Relaxed structures from a DFT study of gaseous SiCl(NH2)2; name: diamidochlorosilicon

They can include metastable forms and fragments. An ion may have rearranged or come apart. Learned potentials proposed many of the starting structures.

The neutral form of SiCl(NH2)2 (1 Cl, 4 H, 2 N and 1 Si atoms, doublet), relaxed in ωB97X-D3(BJ):
8
pbc="F F F"
Si 0.496 -0.562 -0.055
Cl 0.298 -1.431 -1.941
N -1.09 -0.607 0.592
H -1.26 -0.23 1.512
H -1.695 -1.386 0.384
N 0.978 1.075 -0.024
H 0.333 1.802 -0.299
H 1.939 1.338 -0.169

The cation of SiCl(NH2)2 (1 Cl, 4 H, 2 N and 1 Si atoms, charge +1, singlet), relaxed in ωB97X-D3(BJ):
8
pbc="F F F"
Si 0.154 -0.314 -0.328
Cl 0.78 -1.596 -1.67
N -1.203 -0.658 0.525
H -1.602 -0.06 1.236
H -1.728 -1.511 0.382
N 1.002 1.069 -0.095
H 0.757 1.788 0.572
H 1.839 1.283 -0.622

The anion of SiCl(NH2)2 (1 Cl, 4 H, 2 N and 1 Si atoms, charge -1, singlet), relaxed in ωB97X-D3(BJ):
8
pbc="F F F"
Si -0.092 -0.636 0.805
Cl 0.753 1.444 1.578
N 1.055 -0.842 -0.548
H 1.171 -0.029 -1.144
H 1.975 -1.115 -0.227
N -1.448 0.031 -0.146
H -1.206 0.8 -0.763
H -2.208 0.346 0.444
